Relaxed structures: Cmcm Pd3Te2(010) on Pm-3m SrTiO3(100)

1 cell of Pd3Te2(010) on 2 of SrTiO3(100), with [100] along [010]; the film is strained by +0.7% and −2.1% in the plane and +0.8% along its normal. The learned potential PET-MAD placed the film on the substrate, for up to three pairs of terminations. DFT then relaxed up to 6 Å on each side of the interface, with the rest of the substrate held and the rest of the film rigid, and the same atoms of each slab alone.

The interface (30 O, 12 Pd, 10 Sr, 8 Te and 10 Ti atoms), relaxed in r2SCAN+rVV10:
70
Lattice="3.902 0 0 0 7.804 0 0 0 44.8" pbc="T T F"
O 1.989 0.034 7.09
O 0.046 1.979 7.096
O 1.989 3.936 7.09
O 0.046 5.881 7.096
Ti 1.89 1.905 7.184
Ti 1.89 5.807 7.184
Sr 3.867 3.886 8.924
Sr 3.867 7.788 8.924
O 1.97 1.957 9.024
O 1.97 5.859 9.024
O 1.979 0.001 10.975
Ti 1.908 1.948 10.992
O 0.022 1.952 10.975
O 1.979 3.902 10.975
Ti 1.908 5.85 10.992
O 0.022 5.854 10.975
Sr 0 0 12.914
O 1.951 1.951 12.914
Sr 0 3.902 12.914
O 1.951 5.853 12.914
O 1.951 0 14.865
O 0 1.951 14.865
Ti 1.951 1.951 14.865
O 1.951 3.902 14.865
O 0 5.853 14.865
Ti 1.951 5.853 14.865
Sr 0 0 16.816
O 1.951 1.951 16.816
Sr 0 3.902 16.816
O 1.951 5.853 16.816
O 1.951 0 18.767
O 0 1.951 18.767
Ti 1.951 1.951 18.767
O 1.951 3.902 18.767
O 0 5.853 18.767
Ti 1.951 5.853 18.767
Sr 3.9 0.002 20.685
O 1.951 1.946 20.71
Sr 3.901 3.904 20.679
O 1.952 5.857 20.71
O 1.95 3.902 22.649
O 1.95 0 22.669
Ti 1.95 1.946 22.689
O 3.901 1.943 22.662
O 0 5.861 22.662
Ti 1.946 5.864 22.689
Sr 3.897 3.905 24.414
Sr 3.898 0.004 24.516
O 1.952 1.948 24.607
O 1.954 5.855 24.607
Pd 1.935 2.504 26.813
Pd 1.935 5.306 26.813
Te 1.929 0.003 27.706
Te 3.887 3.904 27.963
Pd 3.882 1.423 29
Pd 3.881 6.386 29
Pd 3.883 3.905 30.651
Te 1.933 1.935 31.085
Te 1.93 5.875 31.084
Pd 3.882 0.003 31.541
Pd 3.885 2.474 33.132
Pd 3.877 5.337 33.131
Te 3.879 0.002 34.209
Te 1.931 3.906 34.333
Pd 1.926 1.46 35.429
Pd 1.93 6.351 35.434
Pd 1.936 3.906 36.973
Te 3.889 1.943 37.533
Te 3.886 5.868 37.543
Pd 1.936 0.004 37.738

The strained slab of Cmcm Pd3Te2(010) alone (12 Pd and 8 Te atoms), relaxed in r2SCAN+rVV10:
20
Lattice="3.902 0 0 0 7.804 0 0 0 24" pbc="T T F"
Pd 1.927 2.499 6.645
Pd 1.927 5.32 6.646
Te 1.921 0.008 7.268
Te 3.878 3.909 7.528
Pd 3.873 1.416 8.635
Pd 3.872 6.402 8.635
Pd 3.881 3.908 10.223
Te 1.93 1.945 10.661
Te 1.927 5.872 10.661
Pd 3.88 0.006 11.141
Pd 3.877 2.477 12.722
Pd 3.869 5.339 12.721
Te 3.872 0.004 13.8
Te 1.924 3.908 13.923
Pd 1.918 1.463 15.02
Pd 1.922 6.354 15.025
Pd 1.928 3.908 16.564
Te 3.882 1.945 17.124
Te 3.879 5.871 17.134
Pd 1.928 0.007 17.329

The interface (30 O, 12 Pd, 10 Sr, 8 Te and 10 Ti atoms), relaxed in r2SCAN+rVV10:
70
Lattice="3.902 0 0 0 7.804 0 0 0 44.8" pbc="T T F"
O 1.948 1.948 7.065
O 1.948 5.85 7.065
Sr 0.004 0.002 7.274
Sr 0.004 3.904 7.274
O 3.901 1.949 9.011
Ti 1.952 1.952 8.966
O 1.95 3.9 9.01
Ti 1.952 5.854 8.966
O 3.901 5.851 9.011
O 1.95 7.802 9.01
Sr 0.002 0.001 11.019
O 1.95 1.949 10.977
Sr 0.002 3.903 11.019
O 1.95 5.851 10.977
O 1.951 0 12.912
O 0 1.951 12.912
Ti 1.951 1.951 12.912
O 1.951 3.902 12.912
O 0 5.853 12.912
Ti 1.951 5.853 12.912
Sr 0 0 14.863
O 1.951 1.951 14.863
Sr 0 3.902 14.863
O 1.951 5.853 14.863
O 1.951 0 16.814
O 0 1.951 16.814
Ti 1.951 1.951 16.814
O 1.951 3.902 16.814
O 0 5.853 16.814
Ti 1.951 5.853 16.814
Sr 0 0 18.765
O 1.951 1.951 18.765
Sr 0 3.902 18.765
O 1.951 5.853 18.765
Ti 1.982 1.951 20.691
O 3.889 1.951 20.686
O 1.94 3.909 20.712
Ti 1.979 5.853 20.706
O 3.891 5.853 20.722
O 1.94 7.797 20.712
O 1.919 1.951 22.626
Sr 0.039 3.915 22.729
O 1.927 5.852 22.697
Sr 0.039 7.791 22.729
Ti 2.046 1.951 24.491
O 3.861 1.951 24.463
O 1.909 0.005 24.608
O 1.909 3.896 24.609
Ti 2.04 5.853 24.585
O 3.849 5.853 24.615
Pd 1.79 0.565 26.882
Pd 1.79 3.333 26.883
Te 1.799 5.851 27.723
Te 3.745 1.948 27.977
Pd 3.745 4.439 29.011
Pd 3.746 7.261 29.011
Pd 3.752 1.948 30.651
Te 1.799 3.912 31.092
Te 1.802 7.786 31.092
Pd 3.753 5.849 31.551
Pd 3.752 0.517 33.141
Pd 3.744 3.379 33.141
Te 3.746 5.848 34.219
Te 1.798 1.948 34.342
Pd 1.796 4.393 35.444
Pd 1.792 7.306 35.439
Pd 1.803 1.948 36.983
Te 3.756 7.789 37.543
Te 3.753 3.91 37.553
Pd 1.803 5.85 37.748

The interface (30 O, 12 Pd, 10 Sr, 8 Te and 10 Ti atoms), relaxed in r2SCAN+rVV10:
70
Lattice="3.902 0 0 0 7.804 0 0 0 44.8" pbc="T T F"
O 1.989 0.034 6.946
O 1.989 3.936 6.946
Ti 1.89 1.905 7.04
O 0.046 1.979 6.952
Ti 1.89 5.807 7.04
O 0.046 5.881 6.952
Sr 3.867 3.886 8.78
Sr 3.867 7.788 8.78
O 1.97 1.957 8.88
O 1.97 5.859 8.88
O 1.979 0.001 10.831
Ti 1.908 1.948 10.848
O 0.022 1.952 10.831
O 1.979 3.902 10.831
Ti 1.908 5.85 10.848
O 0.022 5.854 10.831
Sr 0 0 12.77
O 1.951 1.951 12.77
Sr 0 3.902 12.77
O 1.951 5.853 12.77
O 1.951 0 14.721
O 0 1.951 14.721
Ti 1.951 1.951 14.721
O 1.951 3.902 14.721
O 0 5.853 14.721
Ti 1.951 5.853 14.721
Sr 0 0 16.672
O 1.951 1.951 16.672
Sr 0 3.902 16.672
O 1.951 5.853 16.672
O 1.951 0 18.623
O 0 1.951 18.623
Ti 1.951 1.951 18.623
O 1.951 3.902 18.623
O 0 5.853 18.623
Ti 1.951 5.853 18.623
Sr 0 3.924 20.531
O 1.951 5.853 20.547
Sr 0 7.782 20.531
O 1.952 1.951 20.589
O 1.951 0.013 22.52
Ti 1.951 1.951 22.543
O 1.951 3.89 22.519
O 0 5.853 22.485
O 0.001 1.951 22.555
Ti 1.951 5.854 22.573
Sr 3.901 3.917 24.277
Sr 3.901 7.789 24.279
O 1.952 5.853 24.429
O 1.953 1.953 24.546
Pd 1.959 1.964 26.805
Te 0.009 0.022 27.559
Te 0.009 3.911 27.556
Pd 1.959 5.869 27.909
Pd 1.961 0.572 29.424
Pd 1.96 3.36 29.419
Te 1.955 5.868 30.588
Te 0.01 1.969 30.727
Pd 0.004 4.459 31.805
Pd 0.004 7.283 31.802
Pd 0.009 1.97 33.392
Te 1.96 0.035 33.87
Te 1.961 3.902 33.873
Pd 0.01 5.872 34.303
Pd 0.002 0.577 35.881
Pd 0.001 3.365 35.884
Te 0.009 5.872 36.973
Te 1.95 1.97 37.279
Pd 1.961 4.471 37.849
Pd 1.962 7.274 37.848

The strained slab of Cmcm Pd3Te2(010) alone (12 Pd and 8 Te atoms), relaxed in r2SCAN+rVV10:
20
Lattice="3.902 0 0 0 7.804 0 0 0 24" pbc="T T F"
Pd 2.309 1.977 6.692
Te 0.305 0.021 6.763
Te 0.304 3.933 6.763
Pd 2.287 5.879 7.392
Pd 1.816 0.517 8.988
Pd 1.816 3.437 8.987
Te 2.003 5.879 10.055
Te 3.801 1.978 10.18
Pd 0.031 4.466 11.279
Pd 0.031 7.293 11.278
Pd 0.016 1.979 12.852
Te 1.967 0.044 13.33
Te 1.967 3.912 13.333
Pd 0.017 5.881 13.763
Pd 0.009 0.586 15.342
Pd 0.007 3.374 15.345
Te 0.015 5.881 16.433
Te 1.957 1.979 16.739
Pd 1.968 4.48 17.309
Pd 1.968 7.283 17.308
